Relaxed point defects in Sc2GeS4 (Pnma)

Each is one defect in a periodic cell, named by the atoms that it adds and removes. Nearby atoms may have rearranged, and its site needn't be the most stable one. Unless it was free, the lattice is the bulk crystal's, which may come from another functional.

W in place of one Sc atom (Ge12S48Sc23W, charge +1, atomic moments summing to 1.8 μB), relaxed in HSE06:
84
Lattice="0 -11.1556 0 -11.8687 0 0 0 0 -13.4515" pbc="T T T"
S -4.488 -8.37 -13.011
S -4.482 -4.65 -13.02
S -4.49 -0.931 -13.01
S -0.972 -8.369 -12.435
S -0.952 -4.65 -12.439
S -0.969 -0.926 -12.435
Sc -6.915 -8.364 -12.307
Sc -6.907 -4.648 -12.311
Sc -6.917 -0.933 -12.308
Sc -10.916 -6.519 -11.865
Sc -10.918 -2.793 -11.871
Sc -10.919 -10.234 -11.847
S -9.35 -8.372 -11.226
S -9.346 -4.653 -11.228
S -9.352 -0.939 -11.226
Ge -2.318 -10.212 -11.121
Ge -2.304 -6.503 -11.12
Ge -2.305 -2.773 -11.113
S -6.374 -10.225 -10.498
S -6.357 -6.504 -10.502
S -6.357 -2.79 -10.503
S -0.423 -10.225 -9.663
S -0.412 -6.523 -9.674
S -0.409 -2.772 -9.674
Ge -8.236 -10.211 -9.055
Ge -8.23 -6.477 -9.072
Ge -8.234 -2.794 -9.081
S -3.405 -8.382 -8.942
S -3.4 -4.652 -8.943
S -3.406 -0.926 -8.942
Sc -5.004 -10.232 -8.327
Sc -4.983 -6.511 -8.331
Sc -4.985 -2.796 -8.331
Sc -0.992 -8.382 -7.871
Sc -0.956 -4.649 -7.887
Sc -0.991 -0.916 -7.871
S -6.907 -8.363 -7.751
S -6.906 -4.646 -7.753
S -6.907 -0.928 -7.753
S -10.416 -8.481 -7.073
S -10.41 -4.651 -7.125
S -10.418 -0.82 -7.069
S -1.425 -6.521 -6.27
S -1.425 -2.778 -6.27
S -1.397 -10.226 -6.205
S -4.978 -10.231 -5.718
S -4.981 -6.51 -5.726
S -4.981 -2.796 -5.726
W -10.908 -10.224 -5.578
Sc -10.899 -6.505 -5.509
Sc -10.899 -2.796 -5.51
Sc -6.896 -8.362 -5.141
Sc -6.892 -4.648 -5.133
Sc -6.895 -0.931 -5.145
S -8.548 -10.227 -4.621
S -8.466 -6.51 -4.477
S -8.466 -2.785 -4.473
Ge -3.634 -8.363 -4.41
Ge -3.632 -4.653 -4.426
Ge -3.636 -0.938 -4.417
S -11.405 -8.486 -3.801
S -11.436 -4.652 -3.755
S -11.406 -0.817 -3.803
S -5.522 -8.374 -2.975
S -5.504 -4.65 -2.977
S -5.521 -0.926 -2.977
Ge -9.525 -8.394 -2.286
S -2.51 -6.515 -2.25
Ge -9.526 -4.655 -2.316
Ge -9.517 -0.915 -2.306
S -2.517 -10.224 -2.25
S -2.508 -2.78 -2.249
Sc -0.955 -8.377 -1.598
Sc -0.965 -4.645 -1.591
Sc -0.952 -0.914 -1.598
Sc -4.959 -10.229 -1.17
Sc -4.955 -6.511 -1.174
Sc -4.955 -2.789 -1.176
S -10.898 -2.766 -1.051
S -10.898 -10.229 -1.007
S -10.896 -6.543 -1.048
S -7.39 -10.226 -0.465
S -7.385 -6.508 -0.467
S -7.386 -2.79 -0.468

W in place of one Sc atom (Ge12S48Sc23W, atomic moments summing to 2.6 μB), relaxed in HSE06:
84
Lattice="0 -11.1556 0 -11.8687 0 0 0 0 -13.4515" pbc="T T T"
S -4.487 -8.369 -13.018
S -4.488 -4.652 -13.021
S -4.489 -0.931 -13.018
S -0.975 -8.368 -12.434
S -0.952 -4.648 -12.448
S -0.974 -0.928 -12.439
Sc -6.911 -8.368 -12.3
Sc -6.911 -4.647 -12.309
Sc -6.912 -0.928 -12.302
Sc -10.922 -6.518 -11.855
Sc -10.925 -2.79 -11.861
Sc -10.927 -10.236 -11.838
S -9.353 -8.376 -11.225
S -9.353 -4.651 -11.229
S -9.352 -0.938 -11.226
Ge -2.327 -10.208 -11.108
Ge -2.298 -6.501 -11.12
Ge -2.299 -2.766 -11.116
S -6.375 -10.224 -10.496
S -6.362 -6.504 -10.5
S -6.359 -2.788 -10.501
S -0.434 -10.223 -9.669
S -0.419 -6.521 -9.676
S -0.417 -2.773 -9.676
Ge -8.241 -2.775 -9.063
Ge -8.256 -10.212 -9.026
Ge -8.236 -6.485 -9.05
S -3.394 -8.384 -8.938
S -3.407 -4.65 -8.939
S -3.393 -0.926 -8.937
Sc -4.994 -10.237 -8.342
Sc -4.977 -6.52 -8.337
Sc -4.979 -2.783 -8.335
Sc -0.951 -4.649 -7.874
S -6.905 -8.365 -7.751
Sc -0.933 -8.396 -7.83
S -6.9 -4.643 -7.756
Sc -0.933 -0.901 -7.832
S -6.907 -0.929 -7.748
S -10.401 -8.468 -7.116
S -10.406 -4.652 -7.147
S -10.403 -0.836 -7.114
S -1.428 -6.513 -6.259
S -1.43 -2.783 -6.261
S -1.432 -10.226 -6.179
S -4.979 -10.23 -5.729
S -4.979 -6.516 -5.73
S -4.981 -2.794 -5.726
Sc -10.875 -6.552 -5.555
Sc -10.876 -2.753 -5.556
W -10.951 -10.227 -5.49
Sc -6.914 -8.379 -5.138
Sc -6.888 -4.65 -5.141
Sc -6.913 -0.91 -5.14
S -8.554 -10.226 -4.599
S -8.451 -6.507 -4.479
S -8.45 -2.788 -4.476
Ge -3.631 -8.372 -4.433
Ge -3.627 -4.655 -4.443
Ge -3.632 -0.927 -4.44
S -11.417 -8.432 -3.784
S -11.428 -4.653 -3.774
S -11.416 -0.872 -3.787
S -5.52 -8.374 -2.983
S -5.499 -4.65 -2.984
S -5.515 -0.929 -2.983
S -2.519 -10.226 -2.258
Ge -9.558 -8.389 -2.274
S -2.507 -6.511 -2.252
Ge -9.54 -4.661 -2.344
S -2.513 -2.782 -2.251
Ge -9.549 -0.927 -2.292
Sc -0.955 -8.377 -1.609
Sc -0.95 -4.643 -1.618
Sc -0.953 -0.918 -1.61
Sc -4.958 -10.228 -1.178
Sc -4.952 -6.512 -1.181
Sc -4.958 -2.791 -1.177
S -10.902 -10.23 -0.999
S -10.903 -6.537 -1.035
S -10.901 -2.772 -1.039
S -7.383 -10.226 -0.464
S -7.378 -6.51 -0.466
S -7.383 -2.786 -0.463

W in place of one Sc atom (Ge12S48Sc23W, charge -1), relaxed in HSE06:
84
Lattice="0 -11.1556 0 -11.8687 0 0 0 0 -13.4515" pbc="T T T"
S -4.519 -8.378 -13.015
S -4.503 -4.648 -13.026
S -4.542 -0.935 -12.985
Sc -6.944 -8.366 -12.355
S -1.037 -8.323 -12.323
Sc -6.932 -4.655 -12.338
S -1.067 -4.626 -12.274
Sc -6.964 -0.934 -12.337
S -0.981 -0.936 -12.317
Sc -11.064 -10.2 -11.839
Sc -11.003 -6.485 -11.788
Sc -10.986 -2.785 -11.784
S -9.384 -8.408 -11.191
S -9.38 -4.643 -11.227
S -9.384 -0.857 -11.178
Ge -2.382 -6.334 -10.992
Ge -2.354 -2.655 -10.992
Ge -2.446 -9.991 -10.878
S -6.431 -10.227 -10.55
S -6.379 -6.511 -10.549
S -6.386 -2.809 -10.533
S -0.453 -10.199 -9.574
S -0.449 -6.519 -9.589
S -0.442 -2.748 -9.577
Ge -8.456 -10.242 -9.354
Ge -8.226 -6.526 -9.061
Ge -8.209 -2.855 -9.038
S -3.385 -8.438 -8.885
S -3.387 -4.67 -8.943
S -3.425 -0.901 -8.911
Sc -5.011 -6.535 -8.378
Sc -5.115 -10.243 -8.318
Sc -5.008 -2.8 -8.344
S -6.883 -8.279 -7.838
S -6.916 -4.685 -7.805
Sc -0.956 -4.656 -7.826
S -6.84 -1.006 -7.801
Sc -1.024 -0.896 -7.773
Sc -0.917 -8.401 -7.74
S -10.421 -4.633 -7.115
S -10.493 -0.809 -6.979
S -10.396 -8.527 -6.932
S -1.4 -6.514 -6.201
S -1.452 -2.806 -6.224
S -1.325 -10.244 -6.082
S -4.928 -10.106 -5.788
S -4.873 -6.483 -5.774
S -4.926 -2.937 -5.79
Sc -10.83 -6.497 -5.494
Sc -10.902 -2.795 -5.465
W -10.788 -10.316 -5.241
S -8.308 -10.249 -5.245
Sc -6.79 -8.274 -5.249
Sc -6.864 -4.629 -5.172
Sc -6.566 -0.968 -5.239
S -8.362 -2.707 -4.772
S -8.402 -6.498 -4.57
Ge -3.618 -8.368 -4.471
Ge -3.618 -4.616 -4.486
S -11.543 -8.465 -3.825
S -11.797 -0.923 -3.816
Ge -3.023 -0.894 -3.829
S -11.425 -4.665 -3.683
Ge -9.439 -0.419 -3.39
S -5.486 -8.377 -3.004
S -5.473 -4.643 -2.995
S -5.344 -0.928 -2.979
Ge -9.593 -9.056 -2.651
S -2.477 -10.322 -2.086
S -2.487 -6.549 -2.14
Ge -9.614 -4.704 -2.112
S -2.492 -2.712 -2.12
Sc -0.872 -8.359 -1.473
Sc -0.95 -4.689 -1.461
Sc -0.707 -0.995 -1.402
Sc -4.992 -10.25 -1.173
Sc -4.952 -6.515 -1.195
Sc -5.004 -2.772 -1.173
S -10.994 -10.187 -0.928
S -10.988 -6.457 -0.902
S -10.954 -2.933 -0.875
S -7.415 -10.228 -0.49
S -7.395 -6.508 -0.497
S -7.42 -2.799 -0.476

W in place of one Sc atom (Ge12S48Sc23W, charge -2, atomic moments summing to 1 μB), relaxed in HSE06:
84
Lattice="0 -11.1556 0 -11.8687 0 0 0 0 -13.4515" pbc="T T T"
S -4.524 -8.386 -13.015
S -4.509 -4.65 -13.024
S -4.543 -0.943 -12.981
Sc -6.944 -8.373 -12.344
S -1.038 -8.321 -12.322
Sc -6.933 -4.662 -12.329
S -1.068 -4.625 -12.272
Sc -6.96 -0.938 -12.324
S -0.987 -0.939 -12.311
Sc -11.068 -10.205 -11.841
Sc -11.006 -6.485 -11.786
Sc -10.987 -2.784 -11.775
S -9.388 -8.412 -11.182
S -9.383 -4.645 -11.226
S -9.383 -0.86 -11.168
Ge -2.374 -6.336 -10.991
Ge -2.35 -2.647 -10.982
Ge -2.442 -9.993 -10.88
S -6.426 -10.23 -10.542
S -6.381 -6.516 -10.54
S -6.385 -2.815 -10.522
S -0.46 -10.194 -9.579
S -0.449 -6.513 -9.587
S -0.442 -2.749 -9.574
Ge -8.456 -10.24 -9.327
Ge -8.231 -6.53 -9.046
Ge -8.203 -2.842 -9.008
S -3.386 -8.437 -8.883
S -3.384 -4.679 -8.933
S -3.414 -0.907 -8.902
Sc -5.008 -6.54 -8.372
Sc -5.102 -10.247 -8.318
Sc -4.994 -2.805 -8.337
S -6.885 -8.286 -7.835
S -6.912 -4.694 -7.803
Sc -0.941 -4.65 -7.807
S -6.823 -1.014 -7.795
Sc -0.979 -0.889 -7.752
Sc -0.893 -8.403 -7.728
S -10.422 -4.619 -7.103
S -10.403 -8.511 -6.957
S -10.467 -0.817 -7.03
S -1.401 -6.511 -6.198
S -1.462 -2.8 -6.225
S -1.342 -10.236 -6.077
S -4.929 -10.114 -5.789
S -4.871 -6.499 -5.769
S -4.922 -2.946 -5.788
Sc -10.819 -6.506 -5.497
Sc -10.897 -2.721 -5.467
W -10.809 -10.325 -5.199
S -8.307 -10.271 -5.245
Sc -6.804 -8.308 -5.242
Sc -6.855 -4.643 -5.176
Sc -6.58 -0.975 -5.217
S -8.345 -2.741 -4.798
S -8.392 -6.509 -4.577
Ge -3.621 -8.384 -4.478
Ge -3.616 -4.618 -4.489
S -11.555 -8.424 -3.818
S -11.867 -0.942 -3.811
Ge -2.957 -0.898 -3.814
S -11.429 -4.651 -3.684
Ge -9.474 -0.425 -3.382
S -5.487 -8.383 -3
S -5.471 -4.652 -2.991
S -5.335 -0.935 -2.976
Ge -9.595 -9.06 -2.7
S -2.487 -10.322 -2.069
S -2.496 -6.547 -2.127
Ge -9.629 -4.701 -2.127
S -2.496 -2.716 -2.099
Sc -0.859 -8.358 -1.498
Sc -0.944 -4.693 -1.468
Sc -0.687 -0.99 -1.41
Sc -5.001 -10.263 -1.175
Sc -4.956 -6.521 -1.189
Sc -5.011 -2.772 -1.175
S -10.994 -10.18 -0.919
S -10.987 -6.45 -0.894
S -10.952 -2.936 -0.863
S -7.417 -10.236 -0.472
S -7.395 -6.516 -0.484
S -7.423 -2.803 -0.461

W in place of one Sc atom (Ge12S48Sc23W, charge -3), relaxed in HSE06:
84
Lattice="0 -11.1556 0 -11.8687 0 0 0 0 -13.4515" pbc="T T T"
S -4.538 -8.367 -12.986
S -4.512 -4.653 -13.001
S -4.539 -0.934 -12.972
Sc -6.968 -8.381 -12.298
S -1.036 -8.358 -12.34
Sc -6.94 -4.66 -12.312
S -1.085 -4.637 -12.292
Sc -6.971 -0.936 -12.298
S -1.028 -0.942 -12.333
Sc -11.008 -10.228 -11.885
Sc -11.001 -6.517 -11.805
Sc -10.984 -2.788 -11.8
S -9.399 -8.377 -11.2
S -9.382 -4.656 -11.192
S -9.395 -0.92 -11.194
Ge -2.364 -10.109 -10.974
Ge -2.372 -6.381 -10.985
Ge -2.337 -2.7 -11.018
S -6.38 -10.247 -10.496
S -6.368 -6.522 -10.514
S -6.388 -2.823 -10.515
S -0.435 -10.214 -9.614
S -0.441 -6.51 -9.605
S -0.432 -2.769 -9.603
Ge -8.244 -6.562 -9.072
Ge -8.235 -10.303 -9.007
Ge -8.249 -2.888 -9.05
S -3.377 -8.422 -8.883
S -3.387 -4.695 -8.933
S -3.384 -0.948 -8.882
Sc -4.99 -10.27 -8.277
Sc -4.983 -6.558 -8.319
Sc -4.984 -2.825 -8.349
S -6.846 -8.359 -7.812
Sc -0.893 -8.408 -7.762
S -6.909 -4.696 -7.805
Sc -0.911 -4.646 -7.8
S -6.838 -0.997 -7.805
Sc -0.908 -0.889 -7.767
S -10.414 -4.642 -7.082
S -10.4 -8.506 -7.023
S -10.407 -0.803 -7.04
S -1.423 -6.509 -6.232
S -1.434 -2.788 -6.239
S -1.329 -10.227 -6.118
S -4.931 -2.894 -5.789
S -4.855 -10.217 -5.722
S -4.866 -6.471 -5.731
Sc -10.848 -6.596 -5.485
Sc -10.862 -2.684 -5.475
S -8.27 -10.258 -5.295
W -10.771 -10.25 -5.183
Sc -6.706 -8.36 -5.223
Sc -6.842 -4.651 -5.183
Sc -6.648 -0.958 -5.211
S -8.364 -6.533 -4.674
S -8.353 -2.766 -4.7
Ge -3.601 -4.484 -4.44
Ge -3.419 -8.141 -4.173
Ge -3.246 -0.621 -4.025
S -11.816 -8.415 -3.86
S -11.858 -0.893 -3.857
S -11.451 -4.655 -3.707
Ge -9.614 -8.931 -3.224
Ge -9.628 -0.422 -3.238
S -5.46 -8.35 -2.955
S -5.479 -4.625 -2.975
S -5.408 -0.907 -2.951
S -2.545 -6.581 -2.175
Ge -9.67 -4.674 -2.153
S -2.566 -10.266 -2.139
S -2.525 -2.764 -2.148
Sc -0.782 -8.379 -1.502
Sc -0.971 -4.661 -1.5
Sc -0.78 -0.984 -1.479
Sc -4.997 -6.514 -1.159
Sc -4.982 -2.775 -1.159
Sc -5.02 -10.237 -1.134
S -11.03 -10.25 -0.955
S -11.014 -6.427 -0.9
S -10.996 -2.924 -0.893
S -7.428 -10.233 -0.435
S -7.415 -6.511 -0.449
S -7.406 -2.803 -0.449

Co in place of one Ge atom (CoGe11S48Sc24, charge +1, atomic moments summing to 3.5 μB), loosely relaxed in r2SCAN:
84
Lattice="0 -11.1556 0 -11.8687 0 0 0 0 -13.4515" pbc="T T T"
S -4.506 -8.465 -12.894
S -4.494 -4.741 -12.938
S -4.502 -1.011 -12.907
S -0.997 -8.313 -12.478
S -1.006 -4.628 -12.477
S -1.019 -0.879 -12.478
Sc -6.944 -4.75 -12.262
Sc -6.959 -8.498 -12.199
Sc -6.945 -1.002 -12.227
Sc -11.046 -10.178 -11.893
Sc -11.031 -6.473 -11.901
Sc -11.085 -2.777 -11.913
S -9.445 -8.327 -11.196
S -9.407 -4.596 -11.167
S -9.476 -0.937 -11.203
Ge -2.507 -9.711 -11.043
Ge -2.473 -6.035 -11.031
Ge -2.53 -2.258 -11.043
S -6.469 -6.619 -10.463
S -6.395 -2.916 -10.468
S -6.776 -10.393 -10.347
S -0.527 -10.096 -9.722
S -0.503 -6.403 -9.707
S -0.533 -2.684 -9.723
Ge -8.345 -3.287 -9.168
Ge -8.478 -7.038 -9.131
Co -8.602 -0.522 -9.077
S -3.487 -8.418 -9.004
S -3.434 -4.682 -8.998
S -3.465 -0.928 -9.041
Sc -5.264 -10.247 -8.359
Sc -5.113 -6.537 -8.305
Sc -5.046 -2.824 -8.25
Sc -1.015 -0.821 -7.973
Sc -1.023 -8.272 -7.91
Sc -0.983 -4.552 -7.917
S -6.912 -8.335 -7.686
S -6.896 -4.646 -7.699
S -6.831 -1.04 -7.622
S -10.319 -0.785 -7.393
S -10.425 -8.261 -7.257
S -10.391 -4.558 -7.256
S -1.395 -10.159 -6.294
S -1.436 -6.406 -6.285
S -1.368 -2.653 -6.307
S -4.926 -10.241 -5.719
S -4.914 -6.525 -5.69
Sc -10.824 -10.111 -5.629
Sc -10.864 -6.415 -5.602
S -4.847 -2.861 -5.64
Sc -10.796 -2.693 -5.64
Sc -6.744 -8.387 -5.133
Sc -6.755 -4.665 -5.104
Sc -6.703 -0.951 -5.085
S -8.396 -10.252 -4.506
S -8.413 -6.526 -4.499
S -8.386 -2.794 -4.513
Ge -3.497 -8.745 -4.287
Ge -3.502 -5.008 -4.275
Ge -3.422 -1.322 -4.223
S -11.343 -0.829 -3.855
S -11.35 -8.275 -3.823
S -11.366 -4.526 -3.838
S -5.439 -8.466 -2.914
S -5.448 -4.749 -2.896
S -5.403 -1.016 -2.894
Ge -9.373 -7.964 -2.474
Ge -9.378 -0.533 -2.495
Ge -9.432 -4.281 -2.435
S -2.471 -10.199 -2.218
S -2.473 -6.488 -2.205
S -2.49 -2.751 -2.222
Sc -0.816 -8.342 -1.613
Sc -0.835 -4.62 -1.621
Sc -0.809 -0.891 -1.615
Sc -4.93 -10.301 -1.103
Sc -4.935 -6.608 -1.109
S -10.846 -6.456 -1.056
Sc -4.957 -2.872 -1.106
S -10.86 -10.206 -1.04
S -10.879 -2.766 -1.04
S -7.367 -10.322 -0.431
S -7.375 -6.628 -0.414
S -7.388 -2.871 -0.417

Co in place of one Ge atom (CoGe11S48Sc24, charge +3), loosely relaxed in r2SCAN:
84
Lattice="0 -11.1556 0 -11.8687 0 0 0 0 -13.4515" pbc="T T T"
S -4.446 -8.298 -12.971
S -4.565 -0.873 -12.852
S -4.498 -4.542 -12.831
S -0.956 -4.616 -12.492
Sc -6.896 -8.253 -12.439
S -1.043 -8.283 -12.435
S -1.03 -0.844 -12.418
Sc -7.057 -0.874 -12.305
Sc -6.911 -4.568 -12.126
Sc -11.066 -6.425 -11.891
Sc -11.078 -2.694 -11.903
Sc -11.076 -10.205 -11.84
S -9.393 -8.287 -11.505
Ge -2.353 -6.275 -11.221
S -9.487 -0.9 -11.057
Ge -2.517 -9.824 -10.952
Ge -2.576 -2.393 -10.968
S -9.394 -4.56 -10.934
S -6.266 -10.12 -10.583
S -6.491 -6.66 -10.455
S -6.719 -2.435 -10.265
S -0.516 -10.082 -9.667
S -0.504 -6.44 -9.69
S -0.542 -2.697 -9.709
Ge -8.577 -7.536 -9.367
S -7.668 -9.946 -9.069
S -3.468 -4.575 -9.023
Co -8.439 -1.262 -9.018
S -3.44 -0.968 -8.947
S -3.538 -8.439 -8.824
Ge -8.792 -3.591 -8.838
Sc -5.004 -6.394 -8.484
Sc -5.154 -10.4 -8.289
Sc -5.119 -2.814 -8.192
Sc -1.06 -4.544 -7.959
Sc -0.999 -8.29 -7.857
Sc -0.943 -0.851 -7.949
S -6.968 -4.691 -7.78
S -6.852 -1.165 -7.472
S -10.359 -4.538 -7.36
S -10.217 -0.877 -7.414
S -10.354 -8.291 -7.201
S -1.333 -10.197 -6.263
S -1.371 -6.37 -6.276
S -1.322 -2.689 -6.282
S -5.225 -6.709 -5.94
S -5.15 -10.021 -5.77
Sc -10.769 -10.171 -5.61
S -4.816 -2.836 -5.623
Sc -10.78 -2.665 -5.606
Sc -10.834 -6.484 -5.536
Sc -6.642 -4.608 -5.202
Sc -6.63 -0.934 -4.993
Sc -6.895 -8.341 -4.778
Ge -3.715 -8.284 -4.683
S -8.352 -2.803 -4.508
S -8.41 -10.308 -4.42
S -8.424 -6.351 -4.443
Ge -3.326 -4.41 -4.069
S -11.277 -4.54 -3.87
Ge -3.163 -0.863 -3.921
S -11.362 -8.327 -3.8
S -11.346 -0.857 -3.826
S -5.356 -8.276 -2.894
S -5.402 -4.607 -2.913
S -5.318 -0.874 -2.855
Ge -9.145 -4.475 -2.739
Ge -9.393 -0.72 -2.446
Ge -9.535 -8.225 -2.261
S -2.437 -10.271 -2.159
S -2.478 -2.732 -2.247
S -2.415 -6.344 -2.116
Sc -0.911 -8.281 -1.611
Sc -0.649 -4.617 -1.59
Sc -0.721 -0.886 -1.495
Sc -4.887 -10.197 -1.084
Sc -4.855 -6.377 -1.088
Sc -4.972 -2.733 -1.051
S -10.825 -10.156 -1.004
S -10.862 -6.541 -1.014
S -10.837 -2.707 -0.988
S -7.36 -10.174 -0.521
S -7.332 -6.315 -0.434
S -7.397 -2.788 -0.382

Co in place of one Ge atom (CoGe11S48Sc24, charge -1, atomic moments summing to 2 μB), loosely relaxed in r2SCAN:
84
Lattice="0 -11.1556 0 -11.8687 0 0 0 0 -13.4515" pbc="T T T"
S -4.501 -8.333 -12.919
S -4.497 -4.619 -12.94
S -4.52 -0.895 -12.896
S -1.007 -8.348 -12.49
S -0.992 -4.709 -12.526
S -1.035 -1.01 -12.467
Sc -6.948 -4.615 -12.264
Sc -6.937 -8.369 -12.21
Sc -6.985 -0.861 -12.191
Sc -10.989 -6.51 -11.954
Sc -11.07 -10.31 -11.895
Sc -11.008 -2.807 -11.915
Ge -2.299 -6.473 -11.287
S -9.408 -4.682 -11.311
S -9.474 -0.962 -11.303
S -9.465 -8.403 -11.2
Ge -2.453 -2.614 -11.018
Ge -2.656 -10.121 -10.786
S -6.382 -6.457 -10.482
S -6.698 -10.166 -10.383
S -6.388 -2.763 -10.446
S -0.538 -10.271 -9.7
S -0.469 -6.55 -9.734
S -0.485 -2.825 -9.7
Ge -8.394 -6.428 -9.22
Co -8.563 -8.957 -9.095
S -3.449 -0.922 -9.018
S -3.483 -8.485 -8.928
S -3.431 -4.678 -8.89
Ge -8.217 -2.678 -8.923
Sc -5.307 -10.26 -8.343
Sc -5.045 -6.505 -8.276
Sc -5.014 -2.843 -8.233
Sc -0.988 -8.438 -7.941
Sc -0.987 -4.714 -7.922
Sc -0.984 -0.988 -7.899
S -6.871 -4.621 -7.658
S -6.872 -8.281 -7.646
S -6.863 -1.07 -7.626
S -10.326 -8.49 -7.355
S -10.405 -4.723 -7.24
S -10.404 -1.021 -7.238
S -1.404 -10.277 -6.284
S -1.373 -6.601 -6.3
S -1.425 -2.849 -6.285
S -4.932 -10.243 -5.711
Sc -10.799 -6.598 -5.656
S -4.878 -6.507 -5.657
Sc -10.826 -10.321 -5.638
Sc -10.858 -2.872 -5.605
S -4.848 -2.775 -5.616
Sc -6.73 -8.372 -5.1
Sc -6.727 -4.626 -5.101
Sc -6.755 -0.925 -5.081
S -8.406 -10.217 -4.513
S -8.386 -6.5 -4.495
S -8.407 -2.791 -4.495
Ge -3.479 -8.059 -4.274
Ge -3.457 -4.334 -4.254
Ge -3.509 -0.628 -4.285
S -11.358 -8.475 -3.854
S -11.349 -4.783 -3.841
S -11.369 -1.028 -3.816
S -5.418 -8.33 -2.898
S -5.421 -4.599 -2.897
S -5.429 -0.877 -2.886
Ge -9.396 -5.024 -2.468
Ge -9.441 -8.71 -2.442
Ge -9.446 -1.295 -2.413
S -2.479 -10.301 -2.197
S -2.484 -6.589 -2.211
S -2.486 -2.864 -2.212
Sc -0.837 -8.451 -1.618
Sc -0.825 -4.739 -1.646
Sc -0.846 -1.013 -1.585
Sc -4.938 -10.2 -1.074
S -10.821 -6.611 -1.1
Sc -4.96 -6.478 -1.1
S -10.864 -2.877 -1.072
Sc -4.956 -2.753 -1.08
S -10.879 -10.298 -1.038
S -7.373 -10.188 -0.43
S -7.379 -6.502 -0.42
S -7.38 -2.74 -0.412

Co in place of one Ge atom (CoGe11S48Sc24, charge -3), loosely relaxed in r2SCAN:
84
Lattice="0 -11.1556 0 -11.8687 0 0 0 0 -13.4515" pbc="T T T"
S -4.382 -0.928 -13.053
S -4.484 -8.359 -12.952
S -4.47 -4.641 -12.987
S -0.984 -8.204 -12.463
S -1.032 -4.565 -12.454
S -0.897 -1.002 -12.52
Sc -6.921 -4.598 -12.274
Sc -6.83 -0.94 -12.347
Sc -6.947 -8.411 -12.228
Sc -10.946 -6.484 -11.877
Sc -10.921 -2.737 -11.872
Sc -11.143 -10.131 -11.805
S -9.371 -4.618 -11.39
S -9.436 -8.363 -11.322
Ge -2.301 -2.724 -11.281
S -9.369 -0.833 -11.187
Ge -2.337 -6.486 -11.133
S -6.218 -10.307 -10.568
S -6.302 -2.734 -10.633
Ge -3.169 -10.239 -10.498
S -6.394 -6.482 -10.475
S -0.701 -10.223 -9.691
S -0.476 -6.476 -9.668
S -0.506 -2.753 -9.697
Co -7.289 -1.019 -9.648
Ge -9.111 -2.261 -9.135
Ge -8.234 -6.451 -8.957
S -3.506 -8.394 -8.861
S -3.51 -4.541 -8.858
S -3.573 -0.781 -8.761
Sc -5.369 -2.662 -8.353
Sc -5.055 -6.395 -8.263
Sc -5.479 -10.184 -8.222
Sc -1.003 -8.394 -7.9
Sc -1.086 -4.628 -7.902
Sc -1.065 -0.89 -7.911
S -6.949 -8.164 -7.652
S -6.96 -4.651 -7.684
S -7.072 -0.798 -7.538
S -10.444 -0.967 -7.264
S -10.434 -8.356 -7.217
S -10.486 -4.64 -7.197
S -1.456 -6.522 -6.276
S -1.467 -2.76 -6.263
S -1.4 -10.225 -6.222
S -4.905 -10.172 -5.651
S -4.881 -6.469 -5.659
S -4.928 -2.778 -5.699
Sc -10.828 -10.196 -5.601
Sc -10.886 -6.511 -5.591
Sc -10.92 -2.82 -5.578
Sc -6.718 -0.883 -5.162
Sc -6.776 -8.308 -5.13
Sc -6.799 -4.641 -5.139
S -8.41 -6.478 -4.564
S -8.441 -2.728 -4.488
S -8.419 -10.163 -4.45
Ge -3.556 -4.829 -4.382
Ge -3.486 -8.594 -4.278
Ge -3.542 -1.16 -4.35
S -11.351 -8.393 -3.784
S -11.396 -4.676 -3.782
S -11.326 -0.943 -3.816
S -5.43 -8.366 -2.919
S -5.448 -4.669 -2.942
S -5.424 -0.938 -2.92
Ge -9.3 -1.291 -2.543
Ge -9.393 -8.707 -2.424
Ge -9.517 -4.828 -2.284
S -2.434 -10.165 -2.24
S -2.475 -6.472 -2.193
S -2.447 -2.724 -2.229
Sc -0.826 -8.304 -1.55
Sc -0.887 -4.622 -1.603
Sc -0.792 -0.886 -1.611
Sc -4.901 -2.797 -1.173
Sc -4.892 -10.207 -1.147
Sc -4.945 -6.508 -1.114
S -10.78 -2.828 -1.08
S -10.891 -10.178 -0.985
S -10.886 -6.427 -1.014
S -7.341 -10.211 -0.498
S -7.34 -2.794 -0.542
S -7.352 -6.527 -0.423
